Relaxed structures: I4/mcm Ba3SiO5(110) on R-3 ZnSnF6(01-12)

1 cell of Ba3SiO5(110) on 2 of ZnSnF6(01-12), with [1-11] along [20-2-1]; the film is strained by −2.4% and −2.5% in the plane and +2.2% along its normal. The learned potential PET-MAD placed the film on the substrate, for up to three pairs of terminations. DFT then relaxed up to 6 Å on each side of the interface, with the rest of the substrate held and the rest of the film rigid, and the same atoms of each slab alone.

The interface (24 Ba, 60 F, 40 O, 8 Si, 10 Sn and 10 Zn atoms), relaxed in r2SCAN+rVV10:
152
Lattice="5 5.4848 0 -5 5.4848 0 0 0 53.76" pbc="T T F"
F -1.791 4.758 7.208
F 3.209 4.758 7.208
F 1.49 2.898 8.46
F -4.153 5.644 8.517
F 0.847 5.644 8.517
F 1.49 8.383 8.46
Sn -2.523 4.571 8.951
Sn 2.477 4.571 8.951
Zn 0.011 1.805 9.152
Zn 0.012 7.29 9.152
F -0.963 3.456 9.533
F -1.631 6.272 9.546
F 3.369 6.272 9.546
F -0.963 8.941 9.533
F -3.174 4.374 10.825
F 1.826 4.374 10.825
F 0.788 1.616 10.967
F 0.788 7.101 10.967
F -1.593 2.421 12.206
F -0.874 5.192 12.201
F 4.126 5.192 12.201
F -1.593 7.906 12.206
Sn 0 1.39 12.757
Zn -2.5 4.132 12.757
Zn 2.5 4.132 12.757
Sn 0 6.875 12.757
F 0.87 3.082 13.304
F -3.391 5.856 13.298
F 1.609 5.856 13.298
F 0.87 8.567 13.304
F -0.739 1.165 14.579
F -1.761 3.894 14.616
F 3.239 3.894 14.616
F -0.739 6.649 14.579
F 1.63 1.977 15.892
F -4.109 4.687 15.897
F 0.891 4.687 15.897
F 1.63 7.462 15.892
Zn 0 0.927 16.439
Sn -2.5 3.669 16.439
Sn 2.5 3.669 16.439
Zn 0 6.411 16.439
F -0.891 2.651 16.98
F -1.63 5.361 16.986
F 3.37 5.361 16.986
F -0.891 8.136 16.98
F 1.761 3.444 18.261
F -4.261 6.173 18.298
F 0.739 6.173 18.298
F 1.761 8.928 18.261
F -0.87 4.256 19.573
F -1.609 6.966 19.579
F 3.391 6.966 19.579
F -0.87 9.741 19.573
Zn -2.513 3.201 20.044
Sn 0.002 0.461 20.146
Zn 2.495 3.217 20.054
Sn -0.011 5.942 20.157
F -3.375 4.913 20.639
F 1.61 4.922 20.648
F 0.912 2.147 20.679
F 0.888 7.629 20.688
F -1.713 3.026 21.863
F -1.707 8.434 21.872
F -0.648 5.739 22.023
F 4.36 5.75 21.962
F 1.608 6.498 23.188
F 0.879 3.813 23.296
F -3.277 6.549 23.53
Sn 2.572 8.131 23.612
F 0.946 9.26 23.587
Sn 2.546 2.856 23.652
F -0.705 1.802 24.139
F 3.394 4.566 24.201
Zn 0.045 5.502 24.171
F -0.812 7.39 24.243
F -1.622 4.275 24.399
Zn -4.713 5.486 24.509
F 2.214 7.642 25.529
F 2.132 2.896 25.6
O 0.29 5.43 26.056
O -0.013 10.942 26.351
Ba -0.292 2.897 26.623
Ba -0.08 8.116 26.733
Ba 2.535 5.369 27.044
O -2.557 3.655 27.891
O -2.264 7.194 27.967
O 1.222 3.695 28.989
Ba -4.217 5.531 28.964
O -1.22 1.69 29.086
O 1.165 7.111 29.076
Ba -0.736 5.39 29.201
Si 2.45 8.121 29.151
Si -2.438 8.253 29.173
O -1.167 9.285 29.176
O -2.557 3.542 30.516
O -2.512 7.383 30.561
Ba 2.521 5.459 31.032
O -0.033 5.431 31.717
Ba 0.002 2.687 31.789
O -4.989 5.486 31.758
Ba -0.002 8.232 31.767
Ba -2.516 5.461 32.489
O 2.508 3.664 33.067
O 2.46 7.262 33.066
O 1.17 1.75 34.393
O -1.199 3.685 34.397
Ba 0.685 5.448 34.394
Ba 4.285 5.47 34.394
O -1.214 7.196 34.393
Si -2.508 8.187 34.394
Si 2.478 8.22 34.395
O 1.187 9.216 34.394
O 2.51 3.663 35.721
O 2.457 7.26 35.722
Ba -2.515 5.462 36.299
Ba -0.014 2.718 37.017
O -0.016 5.459 37.016
Ba -0.014 8.203 37.014
O -0.015 10.943 37.016
Ba 2.484 5.461 37.732
O -2.492 3.664 38.31
O -2.54 7.262 38.309
O -1.214 1.711 39.636
Si 2.478 2.735 39.638
O 1.187 3.731 39.637
Ba -4.315 5.448 39.636
Ba -0.715 5.47 39.637
O 1.17 7.235 39.636
Si 2.492 8.187 39.637
O -1.199 9.17 39.64
O -2.49 3.663 40.964
O -2.543 7.26 40.965
Ba 2.485 5.463 41.568
Ba -0.016 2.721 42.297
O 0.037 5.463 42.336
O 4.931 5.455 42.336
Ba -0.015 8.204 42.301
Ba -2.517 5.463 42.959
O 2.489 3.483 43.546
O 2.483 7.434 43.543
O 1.216 1.569 45
Si -2.519 2.807 44.957
O -1.252 3.869 45
Ba 0.787 5.456 44.967
Ba 4.175 5.462 44.961
O -1.248 7.048 45.005
Si -2.513 8.112 44.961
O 1.211 9.351 44.995
O 2.488 3.696 46.154
O 2.481 7.224 46.151
Ba -2.526 5.458 46.6

The strained slab of I4/mcm Ba3SiO5(110) alone (24 Ba, 40 O and 8 Si atoms), relaxed in r2SCAN+rVV10:
72
Lattice="5 5.4848 0 -5 5.4848 0 0 0 33.6" pbc="T T F"
O 0.224 5.197 6.804
O 4.751 5.213 6.808
Ba -0.014 2.777 6.962
Ba -0.008 8.28 6.962
Ba 2.483 5.528 7.577
O -2.515 3.354 7.933
O -2.509 7.556 7.932
Ba -4.259 5.48 9.279
Ba -0.773 5.471 9.266
Si 2.489 2.82 9.385
Si 2.482 8.133 9.405
O -1.191 1.706 9.505
O 1.165 3.765 9.475
O 1.156 7.189 9.499
O -1.192 9.258 9.473
O -2.52 3.749 10.603
O -2.508 7.227 10.61
Ba 2.483 5.465 11.325
Ba -0.012 2.731 11.985
O -4.986 5.474 11.986
O -0.045 5.46 11.987
Ba -0.022 8.213 11.984
Ba -2.516 5.472 12.711
O 2.508 3.675 13.289
O 2.46 7.273 13.288
O 1.171 1.762 14.615
O -1.198 3.696 14.619
Ba 0.686 5.46 14.616
Ba 4.285 5.482 14.616
O -1.214 7.207 14.615
Si -2.507 8.199 14.616
Si 2.478 8.231 14.617
O 1.187 9.227 14.616
O 2.51 3.674 15.943
O 2.457 7.271 15.944
Ba -2.515 5.473 16.521
Ba -0.014 2.73 17.239
O -0.016 5.47 17.238
O 4.985 5.47 17.238
Ba -0.014 8.214 17.236
Ba 2.484 5.472 17.954
O -2.492 3.675 18.532
O -2.54 7.273 18.531
O -1.214 1.723 19.858
Si 2.478 2.747 19.86
O 1.187 3.742 19.859
Ba -4.314 5.46 19.858
Ba -0.715 5.482 19.859
O 1.171 7.246 19.858
Si 2.493 8.199 19.859
O -1.198 9.181 19.862
O -2.49 3.674 21.186
O -2.543 7.271 21.187
Ba 2.485 5.475 21.79
Ba -0.015 2.732 22.519
Ba -0.015 8.216 22.523
O 0.037 5.474 22.558
O 4.931 5.466 22.558
Ba -2.517 5.474 23.181
O 2.49 3.495 23.768
O 2.483 7.446 23.765
O 1.216 1.58 25.222
Si -2.519 2.819 25.179
O -1.252 3.881 25.222
Ba 0.787 5.467 25.189
Ba 4.175 5.474 25.183
O -1.248 7.059 25.227
Si -2.513 8.123 25.183
O 1.211 9.363 25.216
O 2.488 3.707 26.375
O 2.481 7.236 26.373
Ba -2.526 5.47 26.822

The interface (24 Ba, 60 F, 40 O, 8 Si, 10 Sn and 10 Zn atoms), relaxed in r2SCAN+rVV10:
152
Lattice="5 5.4848 0 -5 5.4848 0 0 0 53.76" pbc="T T F"
F -1.791 4.758 6.713
F 3.209 4.758 6.713
F 1.49 2.898 7.964
F -4.153 5.644 8.021
F 0.847 5.644 8.021
F 1.49 8.383 7.964
Sn -2.523 4.571 8.456
Sn 2.477 4.571 8.456
Zn 0.011 1.805 8.657
Zn 0.012 7.29 8.657
F -0.963 3.456 9.038
F -0.963 8.941 9.038
F -1.631 6.272 9.05
F 3.369 6.272 9.05
F -3.174 4.374 10.329
F 1.826 4.374 10.329
F 0.788 1.616 10.472
F 0.788 7.101 10.472
F -1.593 2.421 11.71
F -0.874 5.192 11.705
F 4.126 5.192 11.705
F -1.593 7.906 11.71
Sn 0 1.39 12.261
Zn -2.5 4.132 12.261
Zn 2.5 4.132 12.261
Sn 0 6.875 12.261
F 0.87 3.082 12.808
F -3.391 5.856 12.803
F 1.609 5.856 12.803
F 0.87 8.567 12.808
F -0.739 1.165 14.084
F -1.761 3.894 14.121
F 3.239 3.894 14.121
F -0.739 6.649 14.084
F 1.63 1.977 15.396
F -4.109 4.687 15.402
F 0.891 4.687 15.402
F 1.63 7.462 15.396
Zn 0 0.927 15.943
Sn -2.5 3.669 15.943
Sn 2.5 3.669 15.943
Zn 0 6.411 15.943
F -0.891 2.651 16.485
F -1.63 5.361 16.49
F 3.37 5.361 16.49
F -0.891 8.136 16.485
F 1.761 3.444 17.766
F -4.261 6.173 17.802
F 0.739 6.173 17.802
F 1.761 8.928 17.766
F -0.87 4.256 19.078
F -1.609 6.966 19.083
F 3.391 6.966 19.083
F -0.87 9.741 19.078
Zn -2.506 3.196 19.611
Zn 2.496 3.214 19.601
Sn -0.009 5.946 19.59
Sn 0 0.459 19.655
F -3.378 4.916 20.123
F 0.878 2.158 20.162
F 1.566 4.916 20.205
F 0.89 7.595 20.204
F -0.809 5.737 21.387
F -1.753 8.395 21.439
F -1.734 3.023 21.471
F 4.351 5.705 21.5
F -3.326 6.424 22.677
F 0.879 3.746 22.781
F 0.954 9.232 22.776
F 1.71 6.534 22.943
Zn 0.07 5.499 23.091
Sn -2.529 8.115 23.22
Sn -2.406 2.824 23.308
Zn -4.944 5.455 23.611
F -0.779 1.852 23.77
F 3.288 4.31 23.795
F -0.816 7.142 23.82
F -1.461 4.528 23.921
F 1.986 2.312 25.076
F 2.053 8.191 25.165
O -4.71 5.256 25.429
Ba -0.52 8.536 26.364
Ba -2.687 5.512 26.743
Ba 3.782 6.471 27.306
O 2.416 4.17 27.621
O 1.397 7.359 27.611
O 0.965 1.88 28.055
O 0.699 9.757 28.454
Si 2.128 2.89 28.593
O -1.777 3.615 28.585
O -1.555 7.374 28.626
Si 1.703 8.49 28.754
Ba 0.23 5.438 28.934
O 1.724 3.423 30.091
O 1.549 7.769 30.203
Ba -3.327 5.824 30.583
O -0.704 5.618 31.324
Ba -0.78 8.511 31.348
Ba -0.854 2.924 31.427
O 4.262 5.729 31.441
Ba 1.775 5.713 32.105
O 1.751 2.026 32.683
O -3.201 3.912 32.682
Ba -0.026 0.219 34.01
Si 1.767 2.987 34.01
O 3.088 3.939 34.009
O 0.473 3.978 34.009
Ba -1.427 5.726 34.009
O 3.072 7.443 34.01
O 0.458 7.489 34.012
Si 1.781 8.439 34.011
O 1.749 2.026 35.337
O -3.198 3.914 35.338
Ba 1.774 5.713 35.914
Ba -0.727 2.971 36.629
O -0.725 5.716 36.632
O 4.274 5.716 36.632
Ba -0.727 8.456 36.633
Ba -3.225 5.713 37.347
O 1.799 3.912 37.924
O 1.751 7.511 37.925
O 0.458 2.004 39.255
Si 1.781 2.954 39.253
O -1.911 3.939 39.252
Ba -0.026 5.704 39.253
Ba 3.573 5.726 39.252
O -1.928 7.443 39.253
Si 1.767 8.472 39.252
O 0.473 9.463 39.252
O 1.802 3.914 40.581
O 1.749 7.511 40.58
Ba -3.226 5.713 41.157
O -0.759 5.766 41.845
Ba -0.738 8.406 41.834
Ba -0.745 3.01 41.937
O 4.309 5.636 41.95
Ba 1.741 5.685 42.581
O 1.693 2.108 43.211
O -3.129 3.927 43.181
O 0.316 4.114 44.413
O 0.573 7.419 44.396
O 3.165 7.366 44.442
Ba -0.011 0.03 44.464
Si 1.56 3.058 44.543
Si 1.881 8.392 44.456
O 2.889 4.006 44.702
Ba -1.507 5.978 44.758
O 1.303 2.08 45.821
O -3.057 3.78 45.823
Ba 1.763 5.805 46.401
Ba -0.83 3.122 46.922
O -0.315 5.334 47.083

The strained slab of I4/mcm Ba3SiO5(110) alone (24 Ba, 40 O and 8 Si atoms), relaxed in r2SCAN+rVV10:
72
Lattice="5 5.4848 0 -5 5.4848 0 0 0 34.56" pbc="T T F"
O 4.646 5.344 6.821
Ba -0.865 8.601 7.013
Ba -3.271 5.793 7.541
O 1.905 3.788 8.087
O 1.266 7.543 8.085
Ba 3.46 5.988 9.148
O -2.134 3.983 9.2
Ba -0.035 5.492 9.447
O -1.866 7.358 9.445
Si 1.529 8.532 9.354
O 0.542 1.954 9.546
Si 1.859 2.909 9.453
O 0.292 9.598 9.464
O 1.883 3.936 10.723
O 1.655 7.594 10.696
Ba -3.281 5.665 11.324
O -0.706 5.621 11.945
Ba -0.758 8.48 11.969
Ba -0.752 2.907 12.081
O 4.229 5.75 12.056
Ba 1.765 5.7 12.745
O 1.741 2.012 13.323
O -3.212 3.899 13.322
O 3.078 3.926 14.65
O 0.463 3.965 14.65
Ba -1.437 5.712 14.65
Ba -0.036 0.206 14.651
Si 1.756 2.973 14.65
O 3.061 7.43 14.651
O 0.447 7.475 14.653
Si 1.771 8.425 14.651
O 1.738 2.013 15.978
O -3.209 3.901 15.979
Ba 1.764 5.699 16.555
Ba -0.737 2.958 17.27
O -0.735 5.702 17.273
O 4.263 5.702 17.273
Ba -0.737 8.442 17.274
Ba -3.235 5.7 17.988
O 1.788 3.899 18.565
O 1.741 7.497 18.566
O 0.447 1.991 19.896
Si 1.771 2.94 19.894
O -1.922 3.926 19.892
Ba -0.037 5.69 19.893
Ba 3.563 5.712 19.893
O -1.939 7.43 19.893
Si 1.756 8.458 19.893
O 0.463 9.449 19.892
O 1.791 3.901 21.222
O 1.738 7.498 21.22
Ba -3.237 5.699 21.798
O -0.77 5.752 22.486
Ba -0.749 8.393 22.475
Ba -0.755 2.996 22.578
O 4.298 5.622 22.591
Ba 1.73 5.671 23.221
O -3.14 3.914 23.822
O 1.683 2.094 23.851
O 0.563 7.406 25.037
O 0.305 4.101 25.054
Ba 4.978 5.501 25.104
O 3.155 7.352 25.082
Si 1.871 8.379 25.097
Si 1.55 3.045 25.183
O 2.879 3.993 25.343
Ba -1.518 5.965 25.399
O 1.292 2.066 26.462
O -3.068 3.766 26.464
Ba 1.752 5.792 27.041
Ba -0.841 3.108 27.562
O -0.326 5.32 27.724

The interface (24 Ba, 60 F, 40 O, 8 Si, 10 Sn and 10 Zn atoms), relaxed in r2SCAN+rVV10:
152
Lattice="5 5.4848 0 -5 5.4848 0 0 0 53.76" pbc="T T F"
F -1.791 4.758 6.973
F 3.209 4.758 6.973
F 1.49 2.898 8.225
F 1.49 8.383 8.225
F -4.153 5.644 8.282
F 0.847 5.644 8.282
Sn -2.523 4.571 8.717
Sn 2.477 4.571 8.717
Zn 0.011 1.805 8.917
Zn 0.012 7.29 8.917
F -0.963 3.456 9.299
F -1.631 6.272 9.311
F 3.369 6.272 9.311
F -0.963 8.941 9.299
F -3.174 4.374 10.59
F 1.826 4.374 10.59
F 0.788 1.616 10.733
F 0.788 7.101 10.733
F -1.593 2.421 11.971
F -0.874 5.192 11.966
F 4.126 5.192 11.966
F -1.593 7.906 11.971
Sn 0 1.39 12.522
Zn -2.5 4.132 12.522
Zn 2.5 4.132 12.522
Sn 0 6.875 12.522
F 0.87 3.082 13.069
F -3.391 5.856 13.064
F 1.609 5.856 13.064
F 0.87 8.567 13.069
F -0.739 1.165 14.345
F -0.739 6.649 14.345
F -1.761 3.894 14.381
F 3.239 3.894 14.381
F 1.63 1.977 15.657
F -4.109 4.687 15.662
F 0.891 4.687 15.662
F 1.63 7.462 15.657
Zn 0 0.927 16.204
Sn -2.5 3.669 16.204
Sn 2.5 3.669 16.204
Zn 0 6.411 16.204
F -0.891 2.651 16.745
F -0.891 8.136 16.745
F -1.63 5.361 16.751
F 3.37 5.361 16.751
F 1.761 3.444 18.026
F 1.761 8.928 18.026
F -4.261 6.173 18.063
F 0.739 6.173 18.063
F -0.87 4.256 19.339
F -1.609 6.966 19.344
F 3.391 6.966 19.344
F -0.87 9.741 19.339
Sn 0.003 0.462 19.872
Zn -2.5 3.203 19.879
Zn 2.5 3.201 19.893
Sn 0.002 5.945 19.877
F 0.884 2.132 20.466
F -3.411 4.907 20.455
F 1.59 4.907 20.455
F 0.888 7.617 20.473
F -0.741 5.71 21.711
F 4.267 5.733 21.705
F -1.766 2.971 21.783
F -1.822 8.45 21.812
F 1.675 6.482 23.138
F 0.947 9.28 23.157
F 0.944 3.815 23.314
F -3.304 6.509 23.257
Zn -4.98 5.478 23.523
Sn -2.462 2.716 23.605
Zn -0.022 5.525 23.557
Sn -2.402 8.245 23.69
F -0.781 1.705 24.121
F -0.755 7.237 24.117
F -1.472 4.358 24.234
F 3.477 4.472 24.155
F 1.944 2.573 25.517
F 2.069 8.002 25.479
Ba -0.427 2.711 26.73
O -0.366 6.233 27.032
O -0.344 10.022 27.038
Ba 1.311 8.144 28.202
Ba -2.097 8.157 28.2
Si 4.627 5.49 28.338
O 0.89 1.059 28.429
Si -0.386 5.34 28.372
O 3.34 6.518 28.409
O -1.672 4.314 28.476
O 0.887 4.301 28.485
O -0.391 6.368 29.662
O -0.383 9.984 29.662
Ba -0.388 2.656 30.339
Ba -2.885 5.41 30.898
Ba 2.113 5.408 30.895
O 2.163 2.672 30.972
O 2.064 8.142 30.971
Ba -0.387 8.159 31.668
O -0.364 0.87 32.292
O -0.411 4.468 32.291
Ba -2.186 2.655 33.618
Ba 1.413 2.676 33.619
O 3.299 4.441 33.618
Si -0.394 5.426 33.62
Si 4.621 5.394 33.619
O -1.684 6.422 33.619
O 0.93 6.376 33.621
O 0.914 9.887 33.618
O -0.361 0.869 34.946
O -0.414 4.466 34.947
Ba -0.387 8.152 35.523
O 2.114 2.665 36.241
Ba -2.886 5.409 36.238
Ba 2.114 5.409 36.242
O 2.112 8.149 36.241
Ba -0.388 2.667 36.956
O -0.364 6.354 37.535
O -0.411 9.953 37.533
O -1.701 4.441 38.861
O 0.914 4.402 38.861
Si -0.379 5.394 38.861
Si 4.606 5.426 38.862
O -4.07 6.376 38.864
O 3.316 6.422 38.862
Ba -2.186 8.139 38.861
Ba 1.414 8.161 38.862
O -0.361 6.354 40.189
O -0.414 9.951 40.19
Ba -0.387 2.668 40.766
O 2.112 2.665 41.484
Ba -2.886 5.409 41.485
Ba 2.114 5.409 41.481
O 2.114 8.149 41.484
Ba -0.39 8.141 42.158
O -0.387 0.949 42.87
O -0.388 4.426 42.863
O 3.288 4.386 43.969
O -1.708 6.447 44.013
O 0.935 6.446 44.018
O 0.937 9.874 43.972
Si 4.611 5.333 44.068
Si -0.387 5.496 44.096
Ba -2.143 2.676 44.196
Ba 1.364 2.675 44.208
O -0.392 0.547 45.544
O -0.388 4.733 45.539
Ba -0.398 8.236 45.917
Ba -2.887 5.47 46.52
Ba 2.109 5.496 46.526
O -2.65 7.861 46.691
O 1.866 7.88 46.693

The strained slab of I4/mcm Ba3SiO5(110) alone (24 Ba, 40 O and 8 Si atoms), relaxed in r2SCAN+rVV10:
72
Lattice="5 5.4848 0 -5 5.4848 0 0 0 33.6" pbc="T T F"
Ba -0.358 3.07 6.741
O -0.348 9.892 7.216
O -0.392 6.324 7.316
O 3.373 6.744 7.968
O 0.886 1.262 8.062
Si 4.623 5.676 8.201
Ba 1.326 8.203 8.435
Ba -2.078 8.244 8.463
Si -0.394 5.425 8.642
O -1.662 4.376 8.694
O 0.899 4.405 8.71
O 4.575 5.062 9.746
O -0.408 6.422 9.945
Ba -0.388 2.54 10.414
O 2.169 2.693 11.095
Ba -2.845 5.407 11.137
O 2.046 8.162 11.078
Ba 2.054 5.406 11.159
Ba -0.392 8.21 11.88
O -0.369 0.873 12.468
O -0.416 4.471 12.467
Ba -2.191 2.657 13.795
Ba 1.409 2.679 13.796
O 3.294 4.444 13.795
Si -0.399 5.429 13.796
Si 4.616 5.396 13.795
O -1.689 6.425 13.796
O 0.925 6.379 13.798
O 0.909 9.89 13.795
O -0.366 0.872 15.123
O -0.419 4.469 15.124
Ba -0.391 8.155 15.7
O 2.109 2.668 16.418
Ba -2.891 5.412 16.415
Ba 2.11 5.412 16.419
O 2.107 8.152 16.418
Ba -0.393 2.67 17.133
O -0.369 6.357 17.711
O -0.416 9.956 17.71
O -1.706 4.444 19.037
O 0.91 4.405 19.037
Si -0.384 5.396 19.038
Si 4.601 5.429 19.039
O -4.075 6.379 19.041
O 3.311 6.425 19.038
Ba -2.191 8.142 19.038
Ba 1.409 8.164 19.038
O -0.366 6.357 20.365
O -0.419 9.954 20.366
Ba -0.391 2.671 20.943
O 2.107 2.668 21.66
Ba -2.891 5.412 21.662
Ba 2.109 5.412 21.658
O 2.109 8.152 21.66
Ba -0.394 8.144 22.335
O -0.392 0.952 23.047
O -0.393 4.429 23.04
O 3.283 4.389 24.146
O 0.933 9.877 24.148
Si 4.606 5.336 24.245
O 0.93 6.449 24.195
O -1.713 6.45 24.19
Si -0.392 5.498 24.272
Ba -2.148 2.679 24.372
Ba 1.359 2.678 24.385
O -0.397 0.55 25.72
O -0.393 4.736 25.715
Ba -0.403 8.238 26.094
Ba -2.892 5.473 26.697
Ba 2.104 5.499 26.702
O -2.655 7.864 26.868
O 1.861 7.883 26.869
